Relaxed structures from a DFT study of W on Au's site in Au (Fm-3m)

They can include metastable forms and reference structures, such as a clean host or a free molecule. Learned potentials proposed many of the starting structures, and made any amorphous part.

A periodic cell (Au107W, net moment 2.6 μB), relaxed in r2SCAN:
108
Lattice="0 0 12.3733 12.3733 0 0 0 12.3733 0" pbc="T T T"
Au 0.045 0 0
Au 4.08 0 0
W 8.249 0 0
Au 6.219 2.03 0
Au 10.279 2.03 0
Au 2.062 2.078 0
Au 4.137 4.112 0
Au 12.361 4.112 0
Au 8.249 4.169 0
Au 2.062 6.187 0
Au 6.171 6.187 0
Au 10.327 6.187 0
Au 8.249 8.204 0
Au 4.137 8.262 0
Au 12.361 8.262 0
Au 2.062 10.295 0
Au 6.219 10.344 0
Au 10.279 10.344 0
Au 6.219 0 2.03
Au 10.279 0 2.03
Au 8.249 2.03 2.03
Au 8.249 10.344 2.03
Au 2.062 0 2.078
Au 4.131 2.058 2.058
Au 12.367 2.058 2.058
Au 2.062 4.126 2.062
Au 6.191 4.118 2.058
Au 10.307 4.118 2.058
Au 0.001 6.187 2.062
Au 4.123 6.187 2.062
Au 8.249 6.187 2.078
Au 2.062 8.247 2.062
Au 6.191 8.255 2.058
Au 10.307 8.255 2.058
Au 4.131 10.315 2.058
Au 12.367 10.315 2.058
Au 4.137 0 4.112
Au 12.361 0 4.112
Au 2.062 2.062 4.126
Au 6.191 2.058 4.118
Au 10.307 2.058 4.118
Au 4.126 4.123 4.123
Au 8.249 4.112 4.112
Au 12.372 4.123 4.123
Au 2.062 6.187 4.124
Au 6.187 6.187 4.126
Au 10.311 6.187 4.126
Au 4.126 8.25 4.123
Au 8.249 8.262 4.112
Au 12.372 8.25 4.123
Au 2.062 10.312 4.126
Au 6.191 10.315 4.118
Au 10.307 10.315 4.118
Au 8.249 0 4.169
Au 2.062 0 6.187
Au 6.171 0 6.187
Au 10.327 0 6.187
Au 0.001 2.062 6.187
Au 4.123 2.062 6.187
Au 8.249 2.078 6.187
Au 2.062 4.124 6.187
Au 6.187 4.126 6.187
Au 10.311 4.126 6.187
Au 0 6.187 6.187
Au 4.125 6.187 6.187
Au 8.249 6.187 6.187
Au 2.062 8.249 6.187
Au 6.187 8.247 6.187
Au 10.311 8.247 6.187
Au 0.001 10.312 6.187
Au 4.123 10.312 6.187
Au 8.249 10.295 6.187
Au 8.249 0 8.204
Au 2.062 2.062 8.247
Au 2.062 6.187 8.249
Au 6.187 6.187 8.247
Au 10.311 6.187 8.247
Au 2.062 10.312 8.247
Au 4.137 0 8.262
Au 12.361 0 8.262
Au 6.191 2.058 8.255
Au 10.307 2.058 8.255
Au 4.126 4.123 8.25
Au 8.249 4.112 8.262
Au 12.372 4.123 8.25
Au 4.126 8.25 8.25
Au 8.249 8.262 8.262
Au 12.372 8.25 8.25
Au 6.191 10.315 8.255
Au 10.307 10.315 8.255
Au 2.062 0 10.295
Au 6.219 0 10.344
Au 10.279 0 10.344
Au 8.249 2.03 10.344
Au 4.131 2.058 10.315
Au 12.367 2.058 10.315
Au 2.062 4.126 10.312
Au 6.191 4.118 10.315
Au 10.307 4.118 10.315
Au 0.001 6.187 10.312
Au 4.123 6.187 10.312
Au 8.249 6.187 10.295
Au 2.062 8.247 10.312
Au 6.191 8.255 10.315
Au 10.307 8.255 10.315
Au 4.131 10.315 10.315
Au 8.249 10.344 10.344
Au 12.367 10.315 10.315

A periodic cell (Au107W, net moment 2.1 μB), relaxed in RPBE:
108
Lattice="0 0 12.5939 12.5939 0 0 0 12.5939 0" pbc="T T T"
Au 0.05 0 0
Au 4.148 0 0
W 8.396 0 0
Au 2.099 2.116 0
Au 6.34 2.056 0
Au 10.452 2.056 0
Au 4.214 4.182 0
Au 8.396 4.248 0
Au 12.578 4.182 0
Au 2.099 6.297 0
Au 6.28 6.297 0
Au 10.512 6.297 0
Au 8.396 8.346 0
Au 4.214 8.412 0
Au 12.578 8.412 0
Au 2.099 10.478 0
Au 6.34 10.538 0
Au 10.452 10.538 0
Au 2.099 0 2.116
Au 6.34 0 2.056
Au 10.452 0 2.056
Au 4.206 2.094 2.094
Au 8.396 2.056 2.056
Au 12.586 2.094 2.094
Au 2.099 4.199 2.098
Au 6.302 4.19 2.094
Au 10.49 4.19 2.094
Au 0.001 6.297 2.098
Au 4.197 6.297 2.098
Au 8.396 6.297 2.116
Au 2.099 8.395 2.098
Au 6.302 8.404 2.094
Au 10.49 8.404 2.094
Au 4.206 10.5 2.094
Au 8.396 10.538 2.056
Au 12.586 10.5 2.094
Au 4.214 0 4.182
Au 8.396 0 4.248
Au 12.578 0 4.182
Au 2.099 2.098 4.199
Au 6.302 2.094 4.19
Au 10.49 2.094 4.19
Au 4.2 4.196 4.196
Au 8.396 4.182 4.182
Au 12.592 4.196 4.196
Au 2.099 6.297 4.197
Au 6.298 6.297 4.199
Au 10.494 6.297 4.199
Au 4.2 8.398 4.196
Au 8.396 8.412 4.182
Au 12.592 8.398 4.196
Au 2.099 10.496 4.199
Au 6.302 10.5 4.19
Au 10.49 10.5 4.19
Au 2.099 0 6.297
Au 6.28 0 6.297
Au 10.512 0 6.297
Au 0.001 2.098 6.297
Au 4.197 2.098 6.297
Au 8.396 2.116 6.297
Au 2.099 4.197 6.297
Au 6.298 4.199 6.297
Au 10.494 4.199 6.297
Au -0.001 6.297 6.297
Au 4.199 6.297 6.297
Au 8.396 6.297 6.297
Au 2.099 8.397 6.297
Au 6.298 8.395 6.297
Au 10.494 8.395 6.297
Au 0.001 10.496 6.297
Au 4.197 10.496 6.297
Au 8.396 10.478 6.297
Au 8.396 0 8.346
Au 4.214 0 8.412
Au 12.578 0 8.412
Au 2.099 2.098 8.395
Au 6.302 2.094 8.404
Au 10.49 2.094 8.404
Au 4.2 4.196 8.398
Au 8.396 4.182 8.412
Au 12.592 4.196 8.398
Au 2.099 6.297 8.397
Au 6.298 6.297 8.395
Au 10.494 6.297 8.395
Au 4.2 8.398 8.398
Au 8.396 8.412 8.412
Au 12.592 8.398 8.398
Au 2.099 10.496 8.395
Au 6.302 10.5 8.404
Au 10.49 10.5 8.404
Au 2.099 0 10.478
Au 6.34 0 10.538
Au 10.452 0 10.538
Au 4.206 2.094 10.5
Au 8.396 2.056 10.538
Au 12.586 2.094 10.5
Au 2.099 4.199 10.496
Au 6.302 4.19 10.5
Au 10.49 4.19 10.5
Au 0.001 6.297 10.496
Au 4.197 6.297 10.496
Au 8.396 6.297 10.478
Au 2.099 8.395 10.496
Au 6.302 8.404 10.5
Au 10.49 8.404 10.5
Au 4.206 10.5 10.5
Au 8.396 10.538 10.538
Au 12.586 10.5 10.5
